Relaxed structures: Fm-3m Pt(111) on Fm-3m ZrB12(111)

13 cells of Pt(111) on 4 of ZrB12(111), with [4-1-3] along [10-1]; the film is strained by +4.1% and +4.1% in the plane and −4.7% along its normal. The learned potential PET-MAD placed the film on the substrate, for up to three pairs of terminations. DFT then relaxed up to 6 Å on each side of the interface, with the rest of the substrate held and the rest of the film rigid, and the same atoms of each slab alone.

The interface (B144Pt78Zr12), relaxed in r2SCAN+rVV10:
234
Lattice="10.4484 0 0 -5.2242 9.0486 0 0 0 38.4" pbc="T T F"
B 0.62 1.372 7.104
B 5.844 1.372 7.104
B -1.135 4.42 7.114
B 4.089 4.42 7.114
B -1.993 5.896 7.104
B 3.232 5.896 7.104
B -3.747 8.944 7.114
B 1.477 8.944 7.114
B 4.1 1.421 7.407
B 9.324 1.421 7.407
B 1.528 2.794 7.395
B 6.753 2.794 7.395
B 3.256 2.884 7.37
B 8.48 2.884 7.37
B 0.542 4.482 7.434
B 5.766 4.482 7.434
B 1.488 5.946 7.407
B 6.712 5.946 7.407
B -1.084 7.318 7.395
B 4.141 7.318 7.395
B 0.643 7.408 7.37
B 5.868 7.408 7.37
B -2.07 9.007 7.434
B 3.154 9.007 7.434
B 0.066 1.998 8.713
B 5.291 1.998 8.713
B -0.847 3.58 8.703
B 4.378 3.58 8.703
B -2.546 6.522 8.713
B 2.679 6.522 8.713
B -3.459 8.104 8.703
B 1.766 8.104 8.703
B 0.879 3.52 8.83
B 6.103 3.52 8.83
B -1.733 8.044 8.83
B 3.491 8.044 8.83
Zr 2.563 1.488 9.548
Zr 7.787 1.488 9.548
Zr -0.049 6.012 9.548
Zr 5.175 6.012 9.548
B 0.014 1.029 10.12
B 5.238 1.029 10.12
B -1.711 4.023 10.116
B 3.513 4.023 10.116
B -2.598 5.554 10.12
B 2.626 5.554 10.12
B -4.323 8.547 10.116
B 0.901 8.547 10.116
B 1.744 4.021 10.161
B 6.968 4.021 10.161
B -0.868 8.545 10.161
B 4.356 8.545 10.161
B 1.772 0 11.584
B 3.452 0 11.584
B 6.997 0 11.584
B 8.676 0 11.584
B -0.886 1.535 11.584
B 0.886 1.535 11.584
B 4.338 1.535 11.584
B 6.111 1.535 11.584
B -1.726 2.989 11.584
B 1.726 2.989 11.584
B 3.498 2.989 11.584
B 6.95 2.989 11.584
B -0.84 4.524 11.584
B 0.84 4.524 11.584
B 4.385 4.524 11.584
B 6.064 4.524 11.584
B -3.498 6.059 11.584
B -1.726 6.059 11.584
B 1.726 6.059 11.584
B 3.498 6.059 11.584
B -4.338 7.514 11.584
B -0.886 7.514 11.584
B 0.886 7.514 11.584
B 4.338 7.514 11.584
B 0.886 0.512 13.031
B 4.338 0.512 13.031
B 6.11 0.512 13.031
B 9.562 0.512 13.031
B 2.612 3.501 13.031
B 7.836 3.501 13.031
B -1.726 5.036 13.031
B 1.726 5.036 13.031
B 3.498 5.036 13.031
B 6.95 5.036 13.031
B 0 8.025 13.031
B 5.224 8.025 13.031
Zr 0 3.016 13.717
Zr 5.224 3.016 13.717
Zr -2.612 7.54 13.717
Zr 2.612 7.54 13.717
B 1.737 1.002 14.392
B 3.511 1.013 14.396
B 6.952 0.991 14.417
B 8.723 0.991 14.403
B 2.631 2.538 14.414
B 7.831 2.524 14.414
B -0.884 5.514 14.378
B 0.882 5.518 14.379
B 4.343 5.505 14.406
B 6.104 5.502 14.402
B 0.003 7.047 14.378
B 5.219 7.046 14.394
B -0.84 1.514 15.843
B 0.839 1.51 15.84
B 1.713 3.045 15.845
B -0.908 4.495 15.813
B 0.865 4.5 15.826
B -1.782 6.036 15.808
B 1.764 6.04 15.811
B 3.448 6.05 15.834
B -3.47 6.051 15.838
B -4.345 7.583 15.819
B -0.896 7.571 15.803
B 0.878 7.566 15.825
B -3.508 9.03 15.824
B -1.744 9.028 15.825
B 4.381 1.511 15.872
B 6.06 1.499 15.891
B -1.736 3.036 15.864
B 6.952 3.041 15.892
B 3.49 3.057 15.904
B 4.329 4.512 15.891
B 6.111 4.496 15.875
B 4.34 7.578 15.851
B 1.724 9.017 15.868
B 3.495 9.029 15.865
B 2.571 0.487 17.281
B 1.703 2.026 17.306
B 3.495 2.003 17.337
B 8.746 1.995 17.334
B -0.051 5.016 17.257
B 5.247 5.045 17.326
B -0.883 6.549 17.251
B 0.867 6.525 17.253
B 4.323 6.558 17.297
B 6.087 6.621 17.289
B 7.831 0.434 17.367
B 6.962 2.006 17.359
Zr 2.528 4.54 17.799
Zr -2.547 4.623 17.788
Zr -0.008 8.919 17.769
Zr -5.175 9.042 17.837
B -1.745 7.04 18.564
B -0.856 2.591 18.708
B 0.92 2.589 18.708
B -0.023 4.123 18.692
B 1.673 6.882 18.7
B 3.456 6.908 18.701
B -3.484 7.05 18.701
B -2.542 8.579 18.689
B 2.558 8.445 18.778
B 6.525 2.278 18.927
B 3.917 2.153 18.991
B 5.247 4.642 18.986
Pt 1.026 5.296 20.194
Pt 3.879 0.485 20.284
Pt 2.396 2.913 20.295
Pt 5.283 3.035 20.331
Pt -1.595 3.867 20.308
Pt 3.757 5.439 20.306
Pt 6.576 5.591 20.307
Pt 1.04 8.103 20.34
Pt -0.043 1.596 20.408
Pt 3.936 8.194 20.421
Pt -3.853 8.401 20.397
Pt 7.476 1.423 20.502
Pt -1.323 6.686 20.566
Pt 5.686 1.609 22.649
Pt 0.99 3.087 22.635
Pt 3.772 3.756 22.632
Pt 4.67 6.482 22.628
Pt 0.128 0.17 22.676
Pt 2.837 0.965 22.668
Pt 8.681 2.371 22.704
Pt 6.621 4.289 22.659
Pt -0.94 5.067 22.687
Pt 1.853 5.887 22.655
Pt -3.04 7.095 22.691
Pt -0.277 7.967 22.687
Pt 2.515 8.64 22.718
Pt 1.334 1.383 24.847
Pt 4.146 2.088 24.821
Pt 6.997 2.738 24.843
Pt 2.181 4.187 24.832
Pt 5.006 4.847 24.831
Pt -2.625 5.516 24.838
Pt 0.191 6.279 24.84
Pt 3.027 6.966 24.84
Pt 5.804 7.627 24.848
Pt -1.87 8.354 24.845
Pt 6.167 0.002 24.858
Pt 9.013 0.693 24.854
Pt -0.606 3.474 24.867
Pt 4.589 0.454 26.975
Pt 7.402 1.15 26.975
Pt -0.233 1.846 26.975
Pt 2.58 2.542 26.975
Pt 5.393 3.238 26.975
Pt -2.242 3.934 26.975
Pt 0.571 4.63 26.975
Pt 3.384 5.327 26.975
Pt 6.197 6.023 26.975
Pt -1.439 6.719 26.975
Pt 1.374 7.415 26.975
Pt 4.188 8.111 26.975
Pt -3.448 8.807 26.975
Pt 0.168 0.224 29.116
Pt 2.981 0.92 29.116
Pt 5.794 1.616 29.116
Pt 8.607 2.312 29.116
Pt 0.972 3.008 29.116
Pt 3.785 3.704 29.116
Pt 6.598 4.4 29.116
Pt -1.037 5.096 29.116
Pt 1.776 5.792 29.116
Pt 4.589 6.488 29.116
Pt -3.047 7.184 29.116
Pt -0.234 7.88 29.116
Pt 2.579 8.576 29.116
Pt 9.008 0.69 31.289
Pt 1.372 1.386 31.289
Pt 4.185 2.082 31.289
Pt 6.998 2.778 31.289
Pt -0.637 3.474 31.289
Pt 2.176 4.17 31.289
Pt 4.989 4.866 31.289
Pt -2.647 5.562 31.289
Pt 0.167 6.258 31.289
Pt 2.98 6.954 31.289
Pt 5.793 7.651 31.289
Pt -1.843 8.347 31.289
Pt 0.97 9.043 31.289

The strained slab of Fm-3m Pt(111) alone (Pt78), relaxed in r2SCAN+rVV10:
78
Lattice="10.4484 0 0 -5.2242 9.0486 0 0 0 24" pbc="T T F"
Pt 4.62 0.45 6.64
Pt 7.433 1.145 6.641
Pt -0.202 1.845 6.641
Pt 2.611 2.538 6.641
Pt 5.424 3.234 6.64
Pt -2.212 3.932 6.64
Pt 0.603 4.631 6.64
Pt 3.417 5.323 6.64
Pt 6.229 6.018 6.64
Pt -1.408 6.716 6.64
Pt 1.404 7.407 6.64
Pt 4.218 8.105 6.641
Pt -3.416 8.802 6.64
Pt 0.19 0.225 8.816
Pt 3.003 0.92 8.817
Pt 5.816 1.616 8.817
Pt 8.629 2.313 8.816
Pt 0.994 3.01 8.816
Pt 3.807 3.704 8.817
Pt 6.62 4.4 8.818
Pt -1.015 5.097 8.817
Pt 1.8 5.793 8.818
Pt 4.613 6.489 8.818
Pt -3.024 7.185 8.817
Pt -0.21 7.881 8.817
Pt 2.602 8.577 8.816
Pt 9.027 0.684 10.942
Pt 1.391 1.38 10.942
Pt 4.204 2.076 10.943
Pt 7.017 2.772 10.942
Pt -0.618 3.468 10.942
Pt 2.195 4.164 10.943
Pt 5.008 4.86 10.943
Pt -2.628 5.556 10.942
Pt 0.186 6.252 10.942
Pt 2.999 6.949 10.942
Pt 5.812 7.646 10.942
Pt -1.823 8.341 10.942
Pt 0.99 9.037 10.942
Pt 4.604 0.453 13.074
Pt 7.417 1.149 13.074
Pt -0.218 1.845 13.074
Pt 2.595 2.541 13.074
Pt 5.408 3.237 13.074
Pt -2.227 3.933 13.074
Pt 0.586 4.629 13.074
Pt 3.399 5.325 13.074
Pt 6.212 6.021 13.074
Pt -1.424 6.717 13.074
Pt 1.389 7.414 13.074
Pt 4.202 8.11 13.074
Pt -3.433 8.806 13.074
Pt 0.183 0.223 15.214
Pt 2.996 0.919 15.214
Pt 5.809 1.615 15.214
Pt 8.622 2.311 15.214
Pt 0.987 3.007 15.214
Pt 3.8 3.703 15.214
Pt 6.613 4.399 15.214
Pt -1.023 5.095 15.214
Pt 1.79 5.791 15.214
Pt 4.603 6.487 15.214
Pt -3.032 7.183 15.214
Pt -0.219 7.879 15.214
Pt 2.594 8.575 15.214
Pt 9.022 0.689 17.388
Pt 1.387 1.385 17.388
Pt 4.2 2.081 17.388
Pt 7.013 2.777 17.388
Pt -0.622 3.473 17.388
Pt 2.191 4.169 17.388
Pt 5.004 4.865 17.388
Pt -2.632 5.561 17.388
Pt 0.181 6.257 17.388
Pt 2.994 6.953 17.388
Pt 5.807 7.649 17.388
Pt -1.828 8.345 17.388
Pt 0.985 9.041 17.388

The interface (B144Pt78Zr12), relaxed in r2SCAN+rVV10:
234
Lattice="10.4484 0 0 -5.2242 9.0486 0 0 0 38.4" pbc="T T F"
B 3.416 1.977 7.244
B 8.64 1.977 7.244
B 0.804 6.501 7.244
B 6.028 6.501 7.244
B 2.616 0.589 7.251
B 7.84 0.589 7.251
B 1.813 1.976 7.252
B 7.037 1.976 7.252
B 0.004 5.113 7.251
B 5.228 5.113 7.251
B -0.799 6.5 7.252
B 4.425 6.5 7.252
Zr 5.219 0.005 8.038
Zr 10.443 0.005 8.038
Zr 2.606 4.53 8.038
Zr 7.831 4.53 8.038
B -0.868 2.517 8.494
B 0.866 2.521 8.492
B 4.356 2.517 8.494
B 6.09 2.521 8.492
B -0.001 4.021 8.492
B 5.223 4.021 8.492
B -3.48 7.041 8.494
B -1.746 7.045 8.492
B 1.744 7.041 8.494
B 3.478 7.045 8.492
B -2.613 8.546 8.492
B 2.611 8.546 8.492
B 1.722 0.024 9.949
B 6.946 0.024 9.949
B 0.879 1.484 9.949
B 6.103 1.484 9.949
B -0.89 4.549 9.949
B 4.334 4.549 9.949
B -1.733 6.008 9.949
B 3.491 6.008 9.949
B 3.497 0.024 9.952
B 8.721 0.024 9.952
B 4.338 1.484 9.951
B 9.563 1.484 9.951
B 1.768 3.019 9.95
B 3.453 3.02 9.951
B 6.992 3.019 9.95
B 8.677 3.02 9.951
B 0.885 4.548 9.952
B 6.109 4.548 9.952
B 1.726 6.008 9.951
B 6.95 6.008 9.951
B -0.844 7.543 9.95
B 0.841 7.544 9.951
B 4.38 7.543 9.95
B 6.065 7.544 9.951
B 0 1.993 11.399
B 5.224 1.993 11.399
B -0.886 3.528 11.4
B 0.886 3.528 11.401
B 4.338 3.528 11.4
B 6.11 3.528 11.401
B -2.613 6.518 11.399
B 2.612 6.518 11.399
B -3.498 8.053 11.4
B -1.726 8.052 11.401
B 1.726 8.053 11.4
B 3.498 8.052 11.401
Zr 2.612 1.508 12.081
Zr 7.836 1.508 12.081
Zr 0 6.032 12.081
Zr 5.224 6.032 12.081
B 0 1.023 12.766
B 5.224 1.023 12.766
B -1.726 4.013 12.766
B 1.726 4.013 12.766
B 3.498 4.013 12.766
B 6.95 4.013 12.766
B -2.612 5.548 12.766
B 2.612 5.548 12.766
B -4.338 8.537 12.766
B -0.886 8.537 12.766
B 0.886 8.537 12.766
B 4.338 8.537 12.766
B 1.772 0 14.213
B 3.452 0 14.213
B 6.997 0 14.213
B 8.676 0 14.213
B -0.886 1.535 14.213
B 0.886 1.535 14.213
B 4.338 1.535 14.213
B 6.111 1.535 14.213
B -1.726 2.989 14.213
B 1.726 2.989 14.213
B 3.498 2.989 14.213
B 6.95 2.989 14.213
B -0.84 4.524 14.213
B 0.84 4.524 14.213
B 4.385 4.524 14.213
B 6.064 4.524 14.213
B -3.498 6.059 14.213
B -1.726 6.059 14.213
B 1.726 6.059 14.213
B 3.498 6.059 14.213
B -4.338 7.514 14.213
B -0.886 7.514 14.213
B 0.886 7.514 14.213
B 4.338 7.514 14.213
B 6.045 0.535 15.639
B 1.796 5.007 15.628
B 4.242 0.432 15.689
B 0.799 0.611 15.692
B 9.493 0.556 15.689
B 2.724 3.443 15.687
B 7.811 3.535 15.668
B -1.714 5.044 15.666
B 3.59 4.952 15.686
B 6.955 5.1 15.675
B -0.006 8.016 15.656
B 5.098 8.041 15.689
Zr 5.404 2.979 16.197
Zr -0.192 3.138 16.321
Zr -2.453 7.357 16.316
Zr 2.466 7.691 16.376
B 0.909 5.519 16.929
B 6.918 1.069 16.966
B -0.84 5.516 17.044
B -0.001 7.045 17.041
B 3.235 0.722 17.092
B 8.689 1.079 17.091
B 1.578 1.337 17.082
B 2.959 2.453 17.099
B 7.788 2.586 17.069
B 4.532 5.214 17.127
B 6.169 5.742 17.071
B 4.883 6.976 17.079
B 4.253 1.653 18.138
B 1.635 2.89 18.11
B 3.503 6.185 18.096
B -3.403 9 18.098
B -4.291 7.519 18.152
B 5.943 1.565 18.293
B 0.952 4.438 18.278
B 5.875 4.534 18.301
B 1.819 6.083 18.366
B 0.949 7.616 18.389
B 3.468 9.006 18.447
B 6.952 0.076 18.47
B -1.714 3.058 18.488
B 6.902 3.167 18.542
B -0.814 4.532 18.518
B -3.422 5.997 18.541
B -1.713 6.071 18.489
B -0.795 7.668 18.503
B 9.633 1.409 18.573
B 4.436 7.605 18.645
B 3.57 0.047 18.678
B 0.841 1.363 18.68
B 3.295 3.11 18.707
B 4.043 4.589 18.707
Pt -2.453 4.568 20
Pt 6.836 1.679 20.213
Pt 0.547 5.196 20.22
Pt 3.262 6.032 20.228
Pt 5.95 6.842 20.232
Pt 1.82 0.17 20.25
Pt 4.179 1.522 20.277
Pt 1.802 2.855 20.266
Pt 5.252 4.112 20.395
Pt -1.493 7.182 20.436
Pt -0.897 2.361 20.458
Pt 1.101 7.957 20.456
Pt 3.768 8.79 20.505
Pt 3.383 4.329 22.445
Pt -0.055 0.791 22.529
Pt 0.55 3.547 22.55
Pt 6.387 5.179 22.547
Pt 1.481 6.344 22.529
Pt 4.325 7.084 22.547
Pt -0.537 8.668 22.521
Pt 7.421 0.281 22.576
Pt 2.643 1.591 22.57
Pt 5.412 2.41 22.561
Pt 8.118 3.002 22.559
Pt -1.265 5.622 22.551
Pt -3.211 7.817 22.563
Pt 5.89 0.693 24.725
Pt 8.72 1.322 24.701
Pt 1.043 1.993 24.732
Pt 3.839 2.763 24.725
Pt 6.669 3.462 24.741
Pt -0.96 4.098 24.74
Pt 1.839 4.797 24.693
Pt 4.654 5.489 24.694
Pt -2.913 6.205 24.742
Pt -0.113 6.937 24.684
Pt 2.669 7.604 24.685
Pt 5.505 8.246 24.705
Pt -2.116 9.007 24.731
Pt 1.467 0.405 26.854
Pt 4.28 1.101 26.854
Pt 7.093 1.797 26.854
Pt -0.543 2.493 26.854
Pt 2.27 3.189 26.854
Pt 5.083 3.885 26.854
Pt -2.552 4.581 26.854
Pt 0.261 5.277 26.854
Pt 3.074 5.973 26.854
Pt 5.887 6.669 26.854
Pt -1.748 7.365 26.854
Pt 1.065 8.061 26.854
Pt 3.878 8.757 26.854
Pt 7.494 0.174 28.994
Pt -0.141 0.87 28.994
Pt 2.671 1.566 28.994
Pt 5.485 2.262 28.994
Pt 8.298 2.958 28.994
Pt 0.662 3.655 28.994
Pt 3.475 4.351 28.994
Pt 6.288 5.047 28.994
Pt -1.347 5.743 28.994
Pt 1.466 6.439 28.994
Pt 4.279 7.135 28.994
Pt -3.356 7.831 28.994
Pt -0.543 8.527 28.994
Pt 5.885 0.64 31.167
Pt 8.698 1.337 31.167
Pt 1.062 2.033 31.167
Pt 3.875 2.729 31.167
Pt 6.689 3.425 31.167
Pt -0.947 4.121 31.167
Pt 1.866 4.817 31.167
Pt 4.679 5.513 31.167
Pt -2.956 6.209 31.167
Pt -0.143 6.905 31.167
Pt 2.67 7.601 31.167
Pt 5.483 8.297 31.167
Pt -2.153 8.993 31.167
